Computed properties of LaCu4In (Cmmm)

The starting structure is a guess, made by putting other elements into another crystal's structure, and relaxing or resizing it with learned potentials.

How was it computed?
We optimised the atoms and lattice with plane-wave r2SCAN, keeping the symmetry. For comparison we relaxed it with the hybrid HSE06.

Computing times, on virtual CPUs of a shared AMD EPYC server
Method | k-points | One run
r2SCAN | 8×8×9 | 69 s on 1 CPU
r2SCAN+SOC | 8×8×9 | 81 s on 2 CPUs
HSE06 | 7×7×7 | 48 s on 6 CPUs
HSE03 | 7×7×7 | 51 s on 6 CPUs
One run is the wall time to compute the 6-atom cell from scratch, at fixed geometry with those k-points, plus any analysis of its bands, orbitals and charges, which differs between methods.

The plasma energy is the unscreened one, from the bands' slopes on the Fermi surface, which was sampled on a fine grid of its own, and not on the k-mesh. It is not the plasmon's energy, which is shifted by transitions between bands. Among metals that have been measured, Drude fits to optical data mostly come within 10% of such values for simple and noble metals. They are up to about 40% lower for transition metals and their compounds, and lower still for strongly correlated ones. The mean over directions is a root mean square. The resistivity is only the part that phonons cause in a perfect, ordered crystal, by the Boltzmann equation with harmonic phonons and no thermal expansion. In tests, half of 74 compounds measured 1.1 to 2 times r2SCAN's value, or 1.2 to 2.1 times PBEsol's, in part from their defects. A quarter measured more, carbides often several times as much, and a few about a third less than was computed. The mean over directions is the inverse of the mean conductivity, and is near a polycrystal's value. HSE06 tends to make a metal's bands too wide and its moments too large, so a GGA is often nearer to measurement.

What does the calculation predict?
Method | Formation energy (eV/atom) | Volume per atom (Å³) | Resistivity from phonons at 300 K (mean over directions), in μΩ cm | Drude plasma energy (mean over directions), in eV
r2SCAN | −0.219 | 17.40 | 21.2 | 4.89
HSE06 | −0.248 | 17.97 | n/a | n/a

It has no band gap in r2SCAN. It has none in HSE06 or HSE03 either.

What is known of its stability?
At 0 K, r2SCAN finds no imaginary vibration in a supercell of 72 atoms.

Where are the atoms?
The crystal is orthorhombic (Cmmm). Its primitive cell in POSCAR format:
LaCu4In
1.0
2.5947 -4.7239 0
2.5947 4.7239 0
0 0 4.2581
Cu In La
4 1 1
Direct
0 0.5 0.5
0.5 0 0.5
0.6885 0.3115 0
0.3115 0.6885 0
0.5 0.5 0.5
0 0 0